Relaxed crystal structures

Rb2HfTeO6 (Fm-3m), relaxed in r2SCAN+rVV10:
{"group": "Fm-3m", "cell": {"a": 8.082}, "sites": [["Rb", "8c", 0.25, 0.25, 0.25], ["Hf", "4b", 0.5, 0.5, 0.5], ["Te", "4a", 0, 0, 0], ["O", "24e", 0.2404, 0, 0]]}

Li2HfTeO6 (R3), relaxed in r2SCAN+rVV10:
{"group": "R3", "cell": {"a": 5.135, "c": 13.786}, "sites": [["Li", "3a", 0, 0, 0.285], ["Li", "3a", 0, 0, 0.7759], ["Hf", "3a", 0, 0, 0.4995], ["Te", "3a", 0, 0, -0.0044], ["O", "9b", 0.0355, 0.3292, 0.0701], ["O", "9b", 0.6403, 0.9536, 0.5765]]}

LiBaLaTeO6 (R3), relaxed in r2SCAN+rVV10:
{"group": "R3", "cell": {"a": 5.691, "c": 13.766}, "sites": [["Ba", "3a", 0, 0, 0.25], ["La", "3a", 0, 0, 0.7487], ["Li", "3a", 0, 0, 0.5007], ["Te", "3a", 0, 0, -0.0011], ["O", "9b", 0.0932, 0.3125, 0.0798], ["O", "9b", 0.8737, 0.6834, 0.9189]]}

LiLaCdTeO6 (R3), relaxed in r2SCAN+rVV10:
{"group": "R3", "cell": {"a": 5.545, "c": 13.448}, "sites": [["Cd", "3a", 0, 0, 0.27], ["La", "3a", 0, 0, 0.7767], ["Li", "3a", 0, 0, 0.524], ["Te", "3a", 0, 0, 0.0276], ["O", "9b", 0.0827, 0.3133, 0.1102], ["O", "9b", 0.9372, 0.6877, 0.946]]}

RbNaHfTeO6 (F-43m), relaxed in r2SCAN+rVV10:
{"group": "F-43m", "cell": {"a": 7.988}, "sites": [["Rb", "4a", 0, 0, 0], ["Na", "4b", 0.5, 0.5, 0.5], ["Hf", "4c", 0.25, 0.25, 0.25], ["Te", "4d", 0.75, 0.75, 0.75], ["O", "24g", 0.5094, 0.25, 0.25]]}

RbLiHfTeO6 (R3), relaxed in r2SCAN+rVV10:
{"group": "R3", "cell": {"a": 5.628, "c": 13.84}, "sites": [["Rb", "3a", 0, 0, 0.25], ["Li", "3a", 0, 0, 0.8005], ["Hf", "3a", 0, 0, 0.4992], ["Te", "3a", 0, 0, 0.0006], ["O", "9b", 0.1211, 0.3205, 0.0782], ["O", "9b", 0.8591, 0.6898, 0.9126]]}

Ba2ZnTeO6 (Fm-3m), relaxed in r2SCAN+rVV10:
{"group": "Fm-3m", "cell": {"a": 8.116}, "sites": [["Ba", "8c", 0.25, 0.25, 0.25], ["Zn", "4b", 0.5, 0.5, 0.5], ["Te", "4a", 0, 0, 0], ["O", "24e", 0.2388, 0, 0]]}

Li2HfTeO6 (Pnn2), relaxed in r2SCAN+rVV10:
{"group": "Pnn2", "cell": {"a": 5.209, "b": 4.939, "c": 8.663}, "sites": [["Li", "2a", 0, 0, 0.385], ["Li", "2b", 0, 0.5, 0.2469], ["Te", "2a", 0, 0, 0.9674], ["Hf", "2b", 0, 0.5, 0.6629], ["O", "4c", 0.3102, 0.2056, -0.0245], ["O", "4c", 0.3456, 0.2702, 0.3145], ["O", "4c", 0.3381, 0.2903, 0.6301]]}

Li2HfTeO6 (R3), relaxed in r2SCAN+rVV10:
{"group": "R3", "cell": {"a": 5.263, "c": 13.999}, "sites": [["Li", "3a", 0, 0, 0.368], ["Li", "3a", 0, 0, 0.6376], ["Te", "3a", 0, 0, 0.1581], ["Hf", "3a", 0, 0, 0.8549], ["O", "9b", 0.2913, 0.9998, 0.2447], ["O", "9b", 0.6669, 0.955, 0.756]]}
